Relaxed structures from a DFT study of a free-standing (110) film of 8 cation layers cut from tetragonal (P42/nmc) ZrO2; indexed on a 3.6 × 3.6 × 5.2 Å cell, bare

They can include metastable forms, forms that only their symmetry keeps from distorting, and reference structures, such as a clean host or a free molecule. Many lattices were held, and may come from another functional. Learned potentials proposed many of the starting structures, and made any amorphous part.

A film (32 O and 16 Zr atoms), relaxed in r2SCAN+rVV10:
48
Lattice="5.0837 0 0 0 5.2038 0 0 0 33.9" pbc="T T F"
O 3.823 1.292 6.99
O 1.276 3.91 6.993
Zr 0.003 2.597 7.914
Zr 2.546 5.201 7.936
O 1.285 1.322 8.86
O 3.823 3.891 8.858
O 3.819 1.293 9.554
O 1.293 3.924 9.558
Zr 0.004 5.201 10.503
Zr 2.546 2.599 10.575
O 1.316 1.163 11.587
O 3.776 4.036 11.587
O 3.79 1.447 12.057
O 1.3 3.75 12.058
Zr 0.003 2.598 13.121
Zr 2.546 5.201 13.11
O 1.311 1.516 14.27
O 3.782 3.683 14.27
O 3.789 1.033 14.518
O 1.304 4.165 14.52
Zr 2.546 2.6 15.637
Zr 0.005 5.203 15.71
O 1.278 1.055 16.949
O 3.821 1.607 16.948
O 1.278 3.595 16.952
O 3.82 4.146 16.95
Zr 2.548 5.203 18.19
Zr 0.006 2.601 18.263
O 3.85 1.033 19.378
O 1.251 4.167 19.384
O 1.244 1.519 19.629
O 3.856 3.684 19.631
Zr 0.005 0.002 20.789
Zr 2.546 2.605 20.779
O 3.85 1.455 21.837
O 1.252 3.757 21.847
O 1.236 1.169 22.312
O 3.858 4.045 22.315
Zr 0.002 2.6 23.324
Zr 2.54 5.202 23.399
O 3.791 1.318 24.343
O 1.24 3.94 24.346
O 1.25 1.333 25.038
O 3.796 3.908 25.045
Zr 2.548 2.594 25.985
Zr 0.008 5.196 25.969
O 3.807 1.295 26.908
O 1.271 3.911 26.91

A film (32 O and 16 Zr atoms), relaxed in r2SCAN+rVV10:
48
Lattice="5.0837 0 0 0 5.2038 0 0 0 34.2" pbc="T T F"
O 4.16 1.69 6.991
O 1.618 4.291 6.991
Zr 2.929 0.42 7.899
Zr 0.387 3.022 7.899
O 1.538 1.599 8.795
O 4.08 4.201 8.795
O 3.955 1.441 9.645
O 1.413 4.043 9.645
Zr 2.54 2.599 10.589
Zr 5.081 5.201 10.589
O 1.291 1.31 11.557
O 3.833 3.912 11.557
O 3.823 1.3 12.208
O 1.281 3.902 12.208
Zr 2.547 0.007 13.194
Zr 0.006 2.609 13.194
O 1.263 1.292 14.194
O 3.805 3.894 14.194
O 3.804 1.292 14.793
O 1.262 3.893 14.792
Zr 0.004 0.003 15.796
Zr 2.546 2.605 15.796
O 1.277 1.3 16.803
O 3.819 3.902 16.803
O 3.821 1.3 17.387
O 1.279 3.902 17.387
Zr 0.008 2.6 18.394
Zr 2.55 5.201 18.394
O 1.285 1.306 19.397
O 3.827 3.908 19.397
O 3.83 1.309 19.996
O 1.288 3.911 19.996
Zr 0.017 0.009 20.995
Zr 2.559 2.611 20.995
O 1.289 1.308 21.981
O 3.831 3.91 21.981
O 3.824 1.292 22.634
O 1.282 3.894 22.634
Zr 2.58 0.002 23.599
Zr 0.038 2.603 23.599
O 1.142 1.136 24.539
O 3.684 3.738 24.539
O 3.539 0.954 25.415
O 0.997 3.556 25.415
Zr 2.129 2.113 26.306
Zr 4.671 4.715 26.306
O 0.904 0.845 27.209
O 3.445 3.447 27.209
